Relaxed structures from a DFT study of W on S's site beside a vacancy of S across the layer in free-standing monolayer 2H-WS2

They can include metastable forms and reference structures, such as a clean host or a free molecule. Learned potentials proposed many of the starting structures, and made any amorphous part.

A slab (S70W37, charge +2), relaxed in r2SCAN+rVV10:
107
Lattice="19.0199 0 0 -9.5099 16.4717 0 0 0 19" pbc="T T F"
S 3.124 1.798 7.909
S 6.326 1.826 7.902
S 9.505 1.825 7.898
S 12.683 1.826 7.901
S 15.884 1.797 7.906
S -1.544 4.555 7.905
S 1.534 4.55 7.909
S 4.739 4.565 7.896
S 7.918 4.569 7.886
S 11.092 4.569 7.886
S 14.27 4.566 7.895
S -3.17 7.312 7.901
S -0.004 7.318 7.921
S 3.16 7.31 7.901
S 6.331 7.317 7.886
S 9.505 7.317 7.881
S 12.679 7.317 7.886
S -4.757 10.064 7.898
S -1.589 10.062 7.908
S 1.579 10.062 7.908
S 4.748 10.064 7.897
S 7.919 10.066 7.886
S 11.093 10.066 7.886
S -6.347 12.815 7.901
S -3.175 12.81 7.909
S -0.005 12.808 7.911
S 3.166 12.809 7.908
S 6.338 12.815 7.9
S 9.505 12.819 7.894
S -7.921 15.601 7.905
S -4.759 15.554 7.922
S -1.591 15.554 7.909
S 1.581 15.553 7.909
S 4.749 15.553 7.921
S 7.913 15.601 7.905
W 9.505 5.489 9.447
W 7.921 8.232 9.447
W 11.089 8.232 9.447
W 3.163 -0.001 9.484
W 6.337 0.002 9.475
W 9.505 0 9.469
W 12.673 0.002 9.474
W 1.581 2.742 9.5
W 4.74 2.74 9.464
W 7.918 2.745 9.458
W 11.092 2.745 9.458
W 14.269 2.741 9.462
W 17.426 2.746 9.493
W -0.005 5.484 9.484
W 3.159 5.479 9.463
W 6.335 5.487 9.451
W 12.675 5.487 9.451
W 15.85 5.48 9.461
W -1.595 8.232 9.474
W 1.586 8.231 9.474
W 4.751 8.229 9.457
W 14.259 8.23 9.458
W -3.177 10.976 9.469
W -0.004 10.976 9.474
W 3.168 10.976 9.468
W 6.338 10.978 9.457
W 9.505 10.978 9.45
W 12.672 10.978 9.458
W -4.763 13.719 9.474
W -1.591 13.724 9.474
W 1.582 13.724 9.474
W 4.754 13.719 9.473
W 7.924 13.731 9.461
W 11.087 13.731 9.461
W 6.338 16.47 9.483
W 9.506 16.462 9.491
S 6.335 1.838 11.03
S 9.505 1.836 11.025
S 12.676 1.838 11.029
S 4.757 4.576 11.019
S 7.922 4.578 11.015
S 11.088 4.578 11.015
S 14.253 4.576 11.018
S -3.183 7.311 11.029
S -0.004 7.328 11.037
S 3.174 7.311 11.029
S 6.341 7.316 11.015
S 9.505 7.317 11.011
S 12.669 7.316 11.015
S -4.767 10.058 11.025
S -1.594 10.063 11.036
S 1.585 10.063 11.036
S 4.758 10.058 11.024
S 7.924 10.058 11.015
S 11.086 10.058 11.015
S -6.354 12.803 11.029
S -3.176 12.804 11.036
S -0.004 12.808 11.037
S 3.167 12.804 11.036
S 6.345 12.803 11.028
S 9.505 12.8 11.017
S -4.751 15.548 11.038
S 4.742 15.548 11.037
S -1.587 15.557 11.037
S 1.578 15.557 11.036
W -0.013 1.82 11.119
S 3.153 1.83 11.063
S 15.858 1.831 11.06
S -1.589 4.56 11.059
S 1.577 4.559 11.062
S -7.94 15.561 11.059
S 7.93 15.562 11.059

A slab (S70W37, charge +2), relaxed in r2SCAN+rVV10:
107
Lattice="19.0199 0 0 -9.5099 16.4717 0 0 0 19" pbc="T T F"
S 3.132 1.799 7.904
S 6.334 1.828 7.898
S 9.511 1.827 7.897
S 12.688 1.828 7.901
S 15.887 1.798 7.907
S -1.54 4.556 7.907
S 1.539 4.555 7.907
S 4.745 4.57 7.894
S 7.924 4.572 7.886
S 11.097 4.572 7.887
S 14.275 4.569 7.896
S -3.165 7.314 7.902
S 0 7.32 7.922
S 3.165 7.314 7.9
S 6.337 7.321 7.886
S 9.51 7.321 7.882
S 12.684 7.32 7.888
S -4.753 10.066 7.898
S -1.584 10.063 7.908
S 1.585 10.064 7.908
S 4.754 10.067 7.898
S 7.923 10.069 7.887
S 11.097 10.069 7.887
S -6.343 12.818 7.9
S -3.17 12.811 7.907
S 0.001 12.81 7.91
S 3.171 12.812 7.909
S 6.344 12.819 7.902
S 9.51 12.823 7.896
S -7.92 15.606 7.908
S -4.754 15.555 7.92
S -1.585 15.555 7.907
S 1.587 15.556 7.908
S 4.755 15.556 7.923
S 7.921 15.607 7.91
W 6.34 5.49 9.45
W 9.51 5.492 9.448
W 7.926 8.235 9.448
W 11.094 8.235 9.449
W 3.168 0.001 9.483
W 6.342 0.005 9.472
W 9.51 0.002 9.468
W 12.678 0.005 9.474
W 15.853 0.001 9.486
W 1.592 2.745 9.494
W 4.747 2.743 9.459
W 7.924 2.747 9.457
W 11.097 2.747 9.458
W 14.273 2.744 9.463
W 17.428 2.747 9.493
W -3.165 5.483 9.463
W 0 5.486 9.485
W 3.165 5.482 9.461
W 12.68 5.49 9.452
W -1.59 8.234 9.474
W 1.591 8.233 9.474
W 4.757 8.232 9.458
W 14.264 8.233 9.459
W -3.172 10.979 9.468
W 0 10.979 9.473
W 3.173 10.979 9.469
W 6.343 10.981 9.459
W 9.51 10.981 9.452
W 12.677 10.981 9.458
W -7.928 13.735 9.462
W -4.758 13.721 9.473
W -1.586 13.726 9.472
W 1.587 13.726 9.473
W 4.759 13.721 9.475
W 7.929 13.735 9.464
W -9.508 16.469 9.499
S 6.34 1.84 11.027
S 9.51 1.838 11.024
S 12.68 1.84 11.03
S 4.763 4.578 11.017
S 7.927 4.58 11.014
S 11.093 4.581 11.016
S 14.257 4.579 11.019
S -3.179 7.314 11.03
S 0.001 7.33 11.038
S 3.179 7.313 11.029
S 6.346 7.319 11.015
S 9.51 7.32 11.012
S 12.674 7.319 11.016
S -4.762 10.062 11.025
S -1.589 10.066 11.036
S 1.59 10.065 11.036
S 4.763 10.061 11.025
S 7.929 10.061 11.016
S 11.091 10.061 11.016
S -6.349 12.807 11.029
S -3.171 12.807 11.035
S 0 12.81 11.036
S 3.172 12.806 11.036
S 6.35 12.806 11.03
S 9.511 12.803 11.019
S -4.745 15.551 11.036
S -1.582 15.559 11.035
S 1.582 15.559 11.036
S 4.746 15.551 11.039
W -0.002 1.838 11.118
S 3.16 1.834 11.058
S 15.86 1.835 11.061
S -1.583 4.562 11.061
S 1.583 4.561 11.061
S -7.933 15.564 11.061
S 7.935 15.565 11.063

A slab (S70W37, charge +2, net moment 2 μB), relaxed in r2SCAN+rVV10:
107
Lattice="19.0199 0 0 -9.5099 16.4717 0 0 0 19" pbc="T T F"
S 3.229 1.754 7.848
S 15.791 1.754 7.847
S 6.369 1.813 7.905
S 9.51 1.817 7.908
S 12.651 1.813 7.905
S -1.559 4.536 7.943
S 1.56 4.536 7.942
S 4.759 4.589 7.917
S 7.931 4.59 7.91
S 11.09 4.59 7.91
S 14.262 4.589 7.917
S 6.34 7.346 7.94
S 12.681 7.346 7.94
S 9.511 7.355 7.934
S -1.579 15.526 7.934
S 1.58 15.526 7.934
S -3.168 7.296 7.967
S 0 7.28 7.99
S 3.169 7.297 7.967
S -1.585 10.031 7.978
S 1.585 10.031 7.978
S -4.76 10.072 7.969
S 4.761 10.072 7.969
S 7.93 10.108 7.963
S 11.09 10.108 7.963
S -3.172 12.789 7.965
S 0 12.775 7.962
S 3.172 12.789 7.965
S -6.363 12.853 7.98
S 6.364 12.853 7.98
S 9.51 12.883 7.991
S -4.749 15.535 7.951
S 4.75 15.534 7.95
S -7.989 15.695 8.023
S 7.989 15.695 8.023
W 1.719 2.686 9.443
W 17.302 2.684 9.442
W 3.197 0.022 9.516
W 15.824 0.021 9.515
W 4.79 2.74 9.454
W 7.938 2.748 9.467
W 11.083 2.748 9.467
W 14.23 2.74 9.454
W 0.001 5.437 9.542
W 15.843 5.45 9.509
W 3.178 5.45 9.509
W 6.351 5.497 9.481
W 9.51 5.506 9.476
W 12.67 5.497 9.481
W -1.587 8.197 9.542
W 1.588 8.197 9.542
W 4.759 8.231 9.52
W 14.262 8.231 9.521
W 7.928 8.257 9.505
W 11.093 8.257 9.505
W -6.347 11.004 9.53
W -3.169 10.965 9.533
W 0 10.952 9.535
W 3.17 10.965 9.532
W 6.348 11.004 9.529
W 9.51 11.025 9.53
W -4.75 13.726 9.527
W -1.582 13.708 9.516
W 1.582 13.708 9.516
W 4.751 13.726 9.527
W -7.932 13.801 9.547
W 7.932 13.8 9.547
W -3.153 16.465 9.489
W 0 16.462 9.486
W 3.153 16.465 9.489
W 0 0.207 9.652
S 6.365 1.837 11.033
S 9.51 1.833 11.035
S 12.656 1.837 11.033
S 4.79 4.558 11.041
S 7.936 4.577 11.035
S 11.085 4.577 11.035
S 14.231 4.557 11.041
S 3.233 1.842 11.054
S 15.787 1.841 11.054
S -1.567 4.472 11.124
S 1.569 4.473 11.124
S -3.185 7.276 11.084
S 0.001 7.278 11.101
S 3.186 7.277 11.084
S 6.354 7.316 11.063
S 9.51 7.326 11.055
S 12.666 7.315 11.063
S -1.588 10.038 11.097
S 1.589 10.038 11.097
S -4.764 10.062 11.086
S 4.765 10.062 11.086
S 7.931 10.082 11.081
S 11.09 10.082 11.081
S -6.348 12.844 11.092
S -3.164 12.803 11.086
S 0 12.796 11.083
S 3.164 12.803 11.086
S 6.348 12.843 11.092
S 9.51 12.862 11.097
S -4.725 15.564 11.071
S -1.575 15.556 11.059
S 1.575 15.556 11.058
S 4.725 15.563 11.071
S -7.929 15.663 11.132
S 7.929 15.663 11.132
W 0 2.391 11.153

A slab (S70W37), relaxed in r2SCAN+rVV10:
107
Lattice="19.0199 0 0 -9.5099 16.4717 0 0 0 19" pbc="T T F"
S 1.559 4.686 7.849
S 7.8 15.519 7.843
S 4.773 4.578 7.937
S 6.359 7.32 7.923
S 9.548 7.301 7.949
S 3.17 7.365 7.915
S 1.554 10.089 7.945
S 4.737 10.073 7.919
S 7.935 10.053 7.923
S 3.129 12.82 7.945
S 6.296 12.785 7.915
S 9.516 12.802 7.937
S 3.117 1.844 7.992
S 6.32 1.843 7.99
S 9.524 1.832 7.987
S 12.739 1.826 7.997
S 14.345 4.529 8.012
S 7.956 4.563 7.957
S 11.147 4.555 7.98
S -3.138 7.268 7.999
S -0.016 7.34 7.966
S 12.724 7.288 7.981
S -4.753 10.054 7.989
S -1.61 10.074 7.983
S 11.12 10.05 7.958
S -6.367 12.831 7.992
S -3.21 12.832 8.001
S -0.041 12.831 7.977
S -7.97 15.616 7.999
S -4.802 15.585 8.021
S -1.622 15.577 8
S 1.562 15.569 7.982
S 4.72 15.554 7.964
S 16.015 1.797 8.051
S -1.476 4.438 8.055
W 11.129 2.735 9.548
W 4.734 2.784 9.537
W 7.928 2.752 9.54
W 1.601 2.944 9.494
W 0.06 5.519 9.54
W 3.186 5.544 9.471
W 6.359 5.502 9.497
W 9.54 5.481 9.522
W -4.73 8.212 9.55
W -1.581 8.24 9.547
W 7.942 8.228 9.49
W 11.119 8.218 9.523
W 1.587 8.262 9.505
W 4.764 8.25 9.48
W -0.019 10.995 9.532
W 3.154 10.986 9.498
W 6.329 10.964 9.48
W 9.509 10.964 9.497
W 12.673 10.98 9.541
W 1.56 13.73 9.532
W 4.726 13.707 9.505
W 7.88 13.685 9.47
W 11.045 13.738 9.537
W 6.332 16.398 9.539
W 9.315 16.368 9.491
W 3.162 16.462 9.546
W 3.132 0.036 9.587
W 6.306 0.024 9.568
W 9.494 0.008 9.551
W 14.345 2.703 9.57
W -3.093 5.437 9.572
W 12.729 5.462 9.551
W -3.187 10.989 9.552
W -4.796 13.748 9.569
W -1.615 13.742 9.555
W -1.389 2.623 9.688
S 6.35 7.334 11.049
S 4.752 10.065 11.049
S 7.918 10.053 11.049
W 0.526 1.517 11.129
S 9.518 1.841 11.106
S 12.718 1.815 11.115
S 3.096 1.892 11.145
S 6.319 1.872 11.11
S 14.324 4.54 11.119
S 4.764 4.632 11.059
S 7.936 4.594 11.08
S 11.122 4.569 11.101
S 1.643 4.668 11.094
S -3.139 7.292 11.116
S 9.52 7.316 11.072
S 12.699 7.301 11.101
S 0.025 7.356 11.097
S 3.191 7.355 11.05
S -4.763 10.055 11.107
S -1.591 10.076 11.106
S 1.585 10.08 11.076
S 11.083 10.052 11.081
S -6.393 12.818 11.11
S -3.199 12.821 11.119
S -0.018 12.818 11.102
S 3.153 12.798 11.076
S 6.315 12.772 11.05
S 9.464 12.783 11.059
S 4.726 15.511 11.098
S 7.86 15.456 11.095
S -8.02 15.617 11.139
S -4.788 15.579 11.137
S -1.607 15.574 11.119
S 1.569 15.552 11.106
S 15.952 1.76 11.154
S -1.472 4.512 11.157

A slab (S70W37, net moment 2 μB), relaxed in r2SCAN+rVV10:
107
Lattice="19.0199 0 0 -9.5099 16.4717 0 0 0 19" pbc="T T F"
S 3.11 1.81 7.8
S 6.321 1.83 7.806
S 9.51 1.829 7.808
S 12.698 1.83 7.807
S 15.908 1.81 7.8
S -1.539 4.532 7.801
S 1.538 4.532 7.801
S 4.739 4.566 7.802
S 7.92 4.571 7.802
S 11.099 4.571 7.803
S 14.28 4.566 7.803
S -3.161 7.303 7.808
S -0.001 7.312 7.812
S 3.16 7.304 7.807
S 6.334 7.318 7.802
S 9.51 7.32 7.801
S 12.685 7.318 7.803
S -4.756 10.065 7.809
S -1.586 10.061 7.813
S 1.584 10.061 7.812
S 4.755 10.065 7.809
S 7.924 10.072 7.803
S 11.095 10.072 7.803
S -6.35 12.827 7.808
S -3.174 12.812 7.812
S -0.001 12.81 7.813
S 3.173 12.812 7.812
S 6.349 12.827 7.808
S 9.509 12.83 7.803
S -7.938 15.618 7.8
S -4.761 15.559 7.811
S -1.588 15.557 7.812
S 1.587 15.558 7.812
S 4.76 15.559 7.811
S 7.937 15.617 7.8
W 3.16 0.006 9.377
W 6.333 0.003 9.372
W 9.509 0.001 9.372
W 12.686 0.002 9.372
W 15.859 0.005 9.377
W -0.001 0.071 9.38
W -1.525 2.708 9.381
W 1.525 2.709 9.381
W 4.728 2.74 9.363
W 7.916 2.743 9.367
W 11.103 2.743 9.367
W 14.291 2.74 9.365
W -3.153 5.468 9.366
W 0 5.477 9.378
W 3.152 5.468 9.364
W 6.332 5.486 9.363
W 9.51 5.488 9.363
W 12.687 5.486 9.364
W -4.75 8.228 9.368
W -1.585 8.227 9.373
W 1.584 8.227 9.373
W 4.749 8.228 9.367
W 7.923 8.236 9.363
W 11.096 8.236 9.363
W -6.344 10.989 9.368
W -3.172 10.979 9.372
W -0.001 10.978 9.374
W 3.171 10.979 9.372
W 6.343 10.989 9.368
W 9.509 10.989 9.364
W -4.762 13.73 9.373
W -1.588 13.727 9.374
W 1.586 13.727 9.374
W 4.761 13.73 9.373
W -7.935 13.752 9.365
W 7.934 13.752 9.365
S 3.103 1.833 10.945
S 6.321 1.835 10.929
S 9.509 1.834 10.929
S 12.697 1.835 10.93
S 15.916 1.833 10.945
S -1.554 4.512 10.946
S 1.554 4.513 10.946
S 4.744 4.568 10.922
S 7.921 4.575 10.925
S 11.098 4.575 10.925
S 14.275 4.568 10.924
S -3.166 7.301 10.931
S 0 7.317 10.937
S 3.166 7.301 10.93
S 6.338 7.317 10.925
S 9.509 7.32 10.924
S 12.681 7.317 10.926
S -4.759 10.063 10.929
S -1.588 10.061 10.935
S 1.587 10.061 10.935
S 4.758 10.063 10.929
S 7.927 10.069 10.926
S 11.092 10.069 10.926
S -6.355 12.824 10.93
S -3.175 12.811 10.935
S -0.001 12.81 10.935
S 3.174 12.81 10.934
S 6.354 12.824 10.93
S 9.51 12.824 10.923
S -7.963 15.615 10.945
S -4.757 15.557 10.937
S -1.588 15.56 10.934
S 1.586 15.56 10.934
S 4.756 15.557 10.937
S 7.962 15.615 10.945
W 0 1.826 11.2

A slab (S70W37, charge +1, net moment 1 μB), relaxed in r2SCAN+rVV10:
107
Lattice="19.0199 0 0 -9.5099 16.4717 0 0 0 19" pbc="T T F"
S 1.548 4.665 7.85
S 7.827 15.543 7.85
S 3.126 1.827 7.943
S 4.769 4.573 7.92
S 7.949 4.564 7.945
S 6.355 7.319 7.915
S 9.54 7.303 7.939
S 3.17 7.354 7.908
S 1.562 10.085 7.937
S 4.743 10.072 7.914
S 7.934 10.053 7.916
S 11.117 10.05 7.945
S 3.142 12.821 7.938
S 6.31 12.794 7.909
S 9.518 12.8 7.92
S -7.945 15.596 7.943
S 6.322 1.842 7.97
S 9.521 1.833 7.973
S 12.73 1.832 7.982
S 15.995 1.817 8.023
S -1.501 4.454 8.023
S 14.325 4.54 7.993
S 11.135 4.559 7.966
S -3.147 7.276 7.982
S -0.018 7.336 7.955
S 12.714 7.294 7.966
S -4.752 10.054 7.973
S -1.605 10.072 7.969
S -6.36 12.821 7.97
S -3.199 12.826 7.982
S -0.03 12.828 7.965
S -4.789 15.576 7.994
S -1.612 15.573 7.982
S 1.569 15.57 7.969
S 4.732 15.563 7.955
W 1.597 2.888 9.444
W 9.39 16.389 9.444
W 3.124 0.027 9.544
W 6.31 0.021 9.545
W 9.498 0.008 9.537
W 11.122 2.739 9.536
W 4.726 2.772 9.512
W 7.924 2.751 9.526
W 0.031 5.503 9.52
W 3.182 5.523 9.459
W 6.352 5.496 9.487
W 9.532 5.482 9.512
W 12.716 5.469 9.537
W -4.737 8.215 9.536
W -1.585 8.238 9.532
W 4.762 8.245 9.474
W 7.938 8.228 9.484
W 11.113 8.221 9.512
W 1.588 8.253 9.495
W -3.183 10.986 9.537
W -0.013 10.991 9.52
W 3.161 10.986 9.492
W 6.335 10.969 9.474
W 9.511 10.967 9.487
W 12.674 10.979 9.526
W -4.789 13.741 9.545
W -1.609 13.74 9.539
W 1.569 13.732 9.521
W 4.741 13.715 9.495
W 7.902 13.699 9.459
W 11.056 13.738 9.512
W 6.344 16.438 9.52
W 3.167 16.469 9.533
W 14.333 2.717 9.554
W -3.112 5.445 9.554
W -1.409 2.643 9.657
S 4.756 4.614 11.045
S 3.187 7.338 11.04
S 6.346 7.329 11.043
S 4.757 10.064 11.043
S 7.921 10.056 11.043
S 6.333 12.787 11.041
S 9.477 12.791 11.045
S 9.513 1.841 11.094
S 12.712 1.821 11.102
S 15.942 1.781 11.137
S 3.072 1.869 11.122
S 6.311 1.865 11.09
S -1.496 4.519 11.137
S 1.623 4.622 11.057
S 7.929 4.59 11.07
S 11.113 4.571 11.09
S 14.308 4.55 11.107
S -3.146 7.297 11.102
S 0.02 7.343 11.078
S 9.515 7.317 11.065
S 12.692 7.307 11.09
S -4.763 10.057 11.093
S -1.589 10.074 11.093
S 1.589 10.074 11.066
S 11.084 10.055 11.07
S -6.385 12.819 11.09
S -3.195 12.82 11.102
S -0.012 12.818 11.089
S 3.164 12.803 11.066
S 4.745 15.527 11.079
S 7.903 15.499 11.057
S -8.007 15.622 11.122
S -4.791 15.577 11.104
S -1.606 15.573 11.102
S 1.575 15.555 11.093
W 0.474 1.556 11.15

A slab (S70W37, charge +1, net moment 1 μB), relaxed in r2SCAN+rVV10:
107
Lattice="19.0199 0 0 -9.5099 16.4717 0 0 0 19" pbc="T T F"
S 3.23 1.746 7.85
S 15.791 1.746 7.85
S 6.369 1.807 7.908
S 9.51 1.81 7.913
S 12.651 1.807 7.908
S -1.56 4.532 7.943
S 1.561 4.532 7.943
S 4.761 4.582 7.92
S 7.931 4.583 7.915
S 11.089 4.583 7.915
S 14.26 4.582 7.92
S 6.343 7.341 7.944
S 9.51 7.349 7.938
S 12.678 7.341 7.944
S -1.58 15.521 7.937
S 1.58 15.521 7.937
S -3.171 7.293 7.969
S 0 7.275 7.994
S 3.171 7.293 7.969
S -1.586 10.027 7.981
S 1.587 10.027 7.981
S -4.763 10.068 7.972
S 4.764 10.068 7.972
S 7.931 10.102 7.966
S 11.089 10.102 7.966
S -6.367 12.847 7.981
S -3.174 12.785 7.968
S 0 12.771 7.964
S 3.174 12.785 7.968
S 6.367 12.847 7.981
S 9.51 12.874 7.992
S -4.75 15.527 7.955
S 4.75 15.527 7.955
S -7.987 15.683 8.023
S 7.987 15.683 8.023
W 1.716 2.678 9.445
W 17.304 2.678 9.445
W 3.197 0.014 9.52
W 15.823 0.014 9.52
W 4.79 2.733 9.459
W 7.937 2.741 9.474
W 11.083 2.741 9.473
W 14.23 2.733 9.459
W 0 5.43 9.544
W 3.179 5.445 9.512
W 15.841 5.445 9.512
W 6.352 5.492 9.487
W 9.51 5.5 9.483
W 12.669 5.492 9.486
W -1.589 8.193 9.545
W 1.589 8.193 9.545
W 4.76 8.225 9.525
W 14.26 8.225 9.525
W 7.929 8.252 9.511
W 11.091 8.252 9.511
W 0 10.947 9.538
W -6.348 11.001 9.535
W -3.171 10.96 9.536
W 3.172 10.96 9.536
W 6.348 11.001 9.535
W 9.51 11.017 9.536
W -4.752 13.719 9.532
W -1.582 13.703 9.52
W 1.583 13.703 9.52
W 4.752 13.719 9.532
W -3.153 16.459 9.495
W 0 16.455 9.491
W 3.154 16.459 9.494
W -7.935 13.793 9.553
W 7.935 13.793 9.553
W 0 0.195 9.657
S 6.364 1.83 11.04
S 9.51 1.826 11.042
S 12.656 1.83 11.04
S 4.79 4.551 11.045
S 7.936 4.571 11.042
S 11.085 4.571 11.042
S 14.231 4.551 11.045
S 3.231 1.833 11.057
S 15.789 1.833 11.057
S -1.57 4.465 11.122
S 1.57 4.465 11.122
S -3.186 7.272 11.089
S 0 7.272 11.104
S 3.186 7.272 11.089
S 6.355 7.31 11.07
S 9.51 7.321 11.064
S 12.666 7.31 11.07
S -1.589 10.034 11.101
S 1.589 10.034 11.101
S -4.766 10.057 11.093
S 4.766 10.057 11.093
S 7.931 10.077 11.09
S 11.089 10.077 11.09
S -6.348 12.837 11.101
S -3.164 12.797 11.092
S 0 12.791 11.088
S 3.165 12.797 11.092
S 6.349 12.837 11.101
S 9.51 12.854 11.106
S -1.575 15.549 11.065
S 1.576 15.549 11.065
S -4.725 15.556 11.078
S 4.725 15.556 11.078
S -7.928 15.654 11.137
S 7.929 15.654 11.137
W 0 2.368 11.15

A slab (S70W37, charge +1, net moment 1 μB), relaxed in r2SCAN+rVV10:
107
Lattice="19.0199 0 0 -9.5099 16.4717 0 0 0 19" pbc="T T F"
S 3.132 1.816 7.786
S 6.321 1.845 7.843
S 1.536 4.594 7.781
S 4.754 4.569 7.821
S 7.931 4.572 7.843
S -0.013 7.315 7.846
S 3.165 7.322 7.824
S 6.343 7.318 7.832
S 9.52 7.315 7.843
S 1.577 10.068 7.839
S 4.753 10.067 7.832
S 7.928 10.065 7.833
S 11.101 10.062 7.843
S -6.362 12.82 7.843
S -3.18 12.81 7.849
S -0.008 12.815 7.848
S 3.164 12.817 7.839
S 6.336 12.815 7.825
S 9.515 12.816 7.822
S -7.932 15.596 7.787
S -4.754 15.556 7.83
S -1.589 15.565 7.848
S 4.753 15.57 7.846
S 7.884 15.589 7.782
S 9.516 1.837 7.854
S 12.716 1.838 7.859
S 15.964 1.837 7.873
S -1.534 4.472 7.873
S 11.112 4.57 7.854
S 14.293 4.559 7.863
S -3.159 7.285 7.859
S 12.693 7.308 7.854
S -4.758 10.057 7.854
S -1.594 10.061 7.851
S 1.584 15.566 7.851
W -0.02 0.042 9.308
W 1.538 2.741 9.308
W 3.148 0.013 9.37
W 6.324 0.011 9.402
W 9.507 0.006 9.413
W 12.686 0.006 9.414
W 15.868 0.015 9.4
W 4.71 2.75 9.387
W 7.916 2.748 9.41
W 11.112 2.744 9.418
W 14.316 2.738 9.425
W -3.138 5.449 9.425
W -0.004 5.466 9.399
W 3.163 5.478 9.371
W 6.336 5.488 9.396
W 9.516 5.487 9.41
W 12.696 5.481 9.421
W -4.746 8.221 9.418
W -1.588 8.226 9.414
W 1.583 8.231 9.396
W 4.752 8.232 9.392
W 7.928 8.234 9.398
W 11.101 8.232 9.41
W -3.177 10.98 9.413
W -0.006 10.981 9.408
W 3.168 10.982 9.398
W 6.341 10.985 9.392
W 9.51 10.985 9.396
W 12.673 10.987 9.41
W -4.773 13.734 9.402
W -1.595 13.732 9.41
W 1.582 13.731 9.408
W 4.758 13.73 9.397
W 7.932 13.738 9.372
W 11.068 13.763 9.387
W -1.427 2.653 9.476
S 1.567 4.518 10.928
S 4.737 4.575 10.946
S 3.167 7.302 10.948
S 6.354 12.822 10.949
S 9.501 12.827 10.946
S 7.965 15.6 10.928
S 3.027 1.814 10.978
S 6.301 1.844 10.96
S 9.508 1.836 10.974
S 12.708 1.831 10.981
S 15.944 1.822 11
S -1.531 4.498 11
S 7.919 4.578 10.968
S 11.102 4.573 10.979
S 14.288 4.562 10.985
S -3.157 7.295 10.98
S 0.005 7.31 10.961
S 6.337 7.32 10.956
S 9.51 7.321 10.968
S 12.685 7.315 10.979
S -4.761 10.064 10.974
S -1.588 10.064 10.974
S 1.586 10.062 10.963
S 4.757 10.064 10.955
S 7.924 10.069 10.957
S 11.089 10.07 10.968
S -6.371 12.838 10.96
S -3.186 12.818 10.97
S -0.006 12.814 10.969
S 3.174 12.811 10.963
S -4.778 15.569 10.951
S -1.599 15.566 10.969
S 1.584 15.56 10.974
S 4.766 15.557 10.962
S -7.983 15.688 10.978
W 0.392 1.604 11.219

A slab (S70W37, charge +2), relaxed in HSE06:
107
Lattice="18.9535 0 0 -9.4768 16.4142 0 0 0 19" pbc="T T F"
S 3.12 1.794 7.903
S 6.309 1.821 7.898
S 9.477 1.82 7.895
S 12.644 1.821 7.898
S 15.833 1.794 7.903
S -1.534 4.542 7.902
S 1.534 4.54 7.903
S 4.727 4.553 7.892
S 7.895 4.555 7.883
S 11.058 4.555 7.883
S 14.225 4.553 7.892
S -3.153 7.289 7.897
S 0 7.294 7.919
S 3.153 7.288 7.898
S 6.313 7.295 7.882
S 9.476 7.295 7.877
S 12.64 7.295 7.882
S -4.736 10.032 7.894
S -1.578 10.03 7.906
S 1.578 10.03 7.906
S 4.735 10.032 7.894
S 7.895 10.034 7.882
S 11.058 10.034 7.882
S -6.32 12.774 7.897
S -3.159 12.768 7.906
S 0 12.766 7.909
S 3.159 12.768 7.906
S 6.32 12.775 7.898
S 9.476 12.778 7.891
S -7.89 15.55 7.902
S -4.739 15.503 7.919
S -1.581 15.502 7.906
S 1.581 15.502 7.906
S 4.739 15.502 7.919
S 7.89 15.55 7.903
W 7.895 2.737 9.45
W 6.317 5.471 9.442
W 9.476 5.472 9.439
W 12.636 5.471 9.442
W 4.739 8.204 9.45
W 7.898 8.206 9.439
W 11.055 8.206 9.439
W 14.214 8.204 9.45
W 6.321 10.943 9.45
W 9.477 10.943 9.442
W 12.633 10.943 9.449
W 0.001 0.002 9.486
W 3.155 0.002 9.477
W 6.319 0.005 9.466
W 9.477 0.002 9.462
W 12.634 0.005 9.467
W 15.798 0.002 9.477
W -1.577 2.735 9.486
W 1.576 2.733 9.489
W 4.728 2.734 9.455
W 11.058 2.738 9.45
W 14.225 2.734 9.455
W -3.153 5.463 9.454
W 0 5.467 9.477
W 3.153 5.463 9.455
W -1.584 8.205 9.466
W 1.584 8.205 9.467
W -3.161 10.941 9.461
W 0 10.941 9.467
W 3.161 10.941 9.461
W -7.901 13.687 9.454
W -4.742 13.675 9.466
W -1.581 13.679 9.467
W 1.581 13.679 9.467
W 4.742 13.675 9.467
W 7.901 13.687 9.454
S 3.147 1.829 11.048
S 6.317 1.834 11.017
S 9.476 1.832 11.012
S 12.636 1.834 11.017
S 15.806 1.829 11.048
S -1.579 4.547 11.047
S 1.578 4.546 11.049
S 4.745 4.563 11.006
S 7.899 4.565 11.002
S 11.054 4.565 11.002
S 14.208 4.564 11.006
S -3.168 7.289 11.016
S 0 7.305 11.026
S 3.168 7.289 11.017
S 6.324 7.294 11.002
S 9.477 7.295 10.998
S 12.629 7.294 11.002
S -4.746 10.026 11.012
S -1.584 10.031 11.024
S 1.584 10.031 11.024
S 4.746 10.026 11.012
S 7.901 10.026 11.002
S 11.052 10.026 11.002
S -6.328 12.762 11.016
S -3.161 12.762 11.024
S 0 12.766 11.025
S 3.161 12.762 11.024
S 6.328 12.762 11.017
S 9.477 12.758 11.005
S -7.908 15.509 11.047
S -4.73 15.497 11.026
S -1.577 15.506 11.024
S 1.577 15.506 11.025
S 4.73 15.497 11.026
S 7.908 15.51 11.048
W -0.003 1.821 11.123
